Relaxed surfaces of Co (Fm-3m)

Miller indices refer to the conventional cell with roughly a = 3.5 Å. A slab's termination, or an adsorbate's site, needn't be the most stable one. Unless it was free, the lattice is the bulk crystal's, which may come from another functional.

A (111) slab (Co5, net moment 9.2 μB), relaxed in r2SCAN:
5
Lattice="2.4843 0 0 -1.2421 2.1514 0 0 0 22.1335" pbc="T T F"
Co 0 0 7.067
Co 0 1.434 9.02
Co 1.242 0.717 11.067
Co 0 0 13.113
Co 0 1.434 15.067

A (111) slab with O added as an adsorbate (Co35O, net moment 64.3 μB), relaxed in r2SCAN with the first 21 atoms held:
36
Lattice="-1.2421 6.4543 0 -6.2106 2.1514 0 0 0 22.1335" pbc="T T F"
Co 0 0 5.817
Co -3.726 2.151 5.817
Co -1.242 2.151 5.817
Co -4.969 4.303 5.817
Co -2.484 4.303 5.817
Co -6.211 6.454 5.817
Co -3.726 6.454 5.817
Co -2.484 1.434 7.77
Co -6.211 3.586 7.77
Co -3.726 3.586 7.77
Co -1.242 3.586 7.77
Co -4.969 5.737 7.77
Co -2.484 5.737 7.77
Co -6.211 7.889 7.77
Co -1.242 0.717 9.817
Co -4.969 2.869 9.817
Co -2.484 2.869 9.817
Co -6.211 5.02 9.817
Co -3.726 5.02 9.817
Co -1.242 5.02 9.817
Co -4.969 7.171 9.817
Co -1.237 2.146 11.848
Co -3.725 2.158 11.848
Co -3.733 6.452 11.848
Co -0.003 0.01 11.853
Co -4.969 4.303 11.883
Co -2.491 4.295 11.853
Co -6.201 6.452 11.853
Co -2.484 1.434 13.77
Co -1.279 3.6 13.776
Co -2.453 5.762 13.776
Co -6.205 7.849 13.776
Co -6.255 3.573 13.888
Co -3.693 3.553 13.888
Co -4.957 5.782 13.888
O -4.969 4.303 15.018

A (111) slab with O added as an adsorbate (Co35O, net moment 64.5 μB), relaxed in r2SCAN with the first 21 atoms held:
36
Lattice="-1.2421 6.4543 0 -6.2106 2.1514 0 0 0 22.1335" pbc="T T F"
Co 0 0 5.817
Co -3.726 2.151 5.817
Co -1.242 2.151 5.817
Co -4.969 4.303 5.817
Co -2.484 4.303 5.817
Co -6.211 6.454 5.817
Co -3.726 6.454 5.817
Co -2.484 1.434 7.77
Co -6.211 3.586 7.77
Co -3.726 3.586 7.77
Co -1.242 3.586 7.77
Co -4.969 5.737 7.77
Co -2.484 5.737 7.77
Co -6.211 7.889 7.77
Co -1.242 0.717 9.817
Co -4.969 2.869 9.817
Co -2.484 2.869 9.817
Co -6.211 5.02 9.817
Co -3.726 5.02 9.817
Co -1.242 5.02 9.817
Co -4.969 7.171 9.817
Co -3.711 2.147 11.834
Co -4.98 4.292 11.834
Co -2.488 4.318 11.834
Co -6.211 6.454 11.807
Co -0.006 0.002 11.888
Co -1.241 2.145 11.888
Co -3.721 6.458 11.888
Co -3.726 3.586 13.778
Co -1.247 3.636 13.764
Co -5.009 5.708 13.764
Co -6.165 7.868 13.764
Co -2.512 1.462 13.926
Co -6.173 3.596 13.926
Co -2.494 5.699 13.926
O -1.242 0.717 15.066
